Relaxed crystal structures

KNa4BiO5 (C2/m), relaxed in r2SCAN+rVV10:
{"group": "C2/m", "cell": {"a": 10.872, "b": 4.498, "c": 7.148, "beta": 107.83}, "sites": [["K", "2a", 0, 0, 0], ["Na", "4i", 0.31, 0, 0.2121], ["Na", "4i", 0.3194, 0, 0.6298], ["Bi", "2c", 0, 0, 0.5], ["O", "2d", 0, 0.5, 0.5], ["O", "4i", 0.1406, 0, 0.3549], ["O", "4i", 0.1504, 0, 0.7741]]}

KBiO2 (C2/c), relaxed in r2SCAN+rVV10:
{"group": "C2/c", "cell": {"a": 7.795, "b": 7.75, "c": 5.943, "beta": 124.81}, "sites": [["K", "4e", 0, 0.629, 0.25], ["Bi", "4e", 0, 0.1094, 0.25], ["O", "8f", 0.1908, 0.9341, 0.2228]]}

Bi2O3 (P-421c), relaxed in r2SCAN+rVV10:
{"group": "P-42_1c", "cell": {"a": 7.752, "c": 5.565}, "sites": [["Bi", "8e", 0.0221, 0.2557, 0.2341], ["O", "8e", 0.2906, 0.3153, 0.0357], ["O", "4d", 0, 0.5, 0.3962]]}

KNa5Bi2 (R-3m), relaxed in r2SCAN+rVV10:
{"group": "R-3m", "cell": {"a": 5.435, "c": 26.696}, "sites": [["K", "3a", 0, 0, 0], ["Na", "3b", 0, 0, 0.5], ["Bi", "6c", 0, 0, 0.249], ["Na", "6c", 0, 0, 0.1276], ["Na", "6c", 0, 0, 0.3783]]}

K3Bi (Fm-3m), relaxed in r2SCAN+rVV10:
{"group": "Fm-3m", "cell": {"a": 8.528}, "sites": [["Bi", "4a", 0, 0, 0], ["K", "4b", 0.5, 0.5, 0.5], ["K", "8c", 0.25, 0.25, 0.25]]}

KNa5Bi2 (R3m), relaxed in r2SCAN+rVV10:
{"group": "R3m", "cell": {"a": 10.96, "c": 13.449}, "sites": [["Bi", "3a", 0, 0, 0.988], ["Bi", "9b", 0.1705, 0.8295, 0.3409], ["K", "3a", 0, 0, 0.2447], ["K", "3a", 0, 0, 0.4993], ["Na", "3a", 0, 0, 0.7445], ["Na", "9b", 0.8165, 0.1835, 0.1661], ["Na", "9b", 0.8293, 0.1707, 0.4191], ["Na", "9b", 0.166, 0.834, 0.5889]]}

K2Na13Bi5 (I4/mmm), relaxed in r2SCAN+rVV10:
{"group": "I4/mmm", "cell": {"a": 5.448, "c": 37.964}, "sites": [["Bi", "2a", 0, 0, 0], ["Bi", "4e", 0, 0, 0.1978], ["Bi", "4e", 0, 0, 0.4033], ["K", "4e", 0, 0, 0.3018], ["Na", "2b", 0, 0, 0.5], ["Na", "4e", 0, 0, 0.0969], ["Na", "8g", 0, 0.5, 0.0484], ["Na", "8g", 0, 0.5, 0.1463], ["Na", "4d", 0, 0.5, 0.25]]}

KNa2Bi (Fm-3m), relaxed in r2SCAN+rVV10:
{"group": "Fm-3m", "cell": {"a": 7.81}, "sites": [["Bi", "4a", 0, 0, 0], ["K", "4b", 0.5, 0.5, 0.5], ["Na", "8c", 0.25, 0.25, 0.25]]}

K2Na13Bi5 (Immm), relaxed in r2SCAN+rVV10:
{"group": "Immm", "cell": {"a": 27.057, "b": 5.405, "c": 7.704}, "sites": [["Bi", "2a", 0, 0, 0], ["Bi", "4e", 0.1985, 0, 0], ["Bi", "4e", 0.4022, 0, 0], ["K", "4f", 0.3002, 0.5, 0], ["Na", "4f", 0.0976, 0.5, 0], ["Na", "2c", 0.5, 0.5, 0], ["Na", "4j", 0.5, 0, 0.2472], ["Na", "8m", 0.0977, 0, 0.247], ["Na", "8m", 0.3031, 0, 0.2557]]}
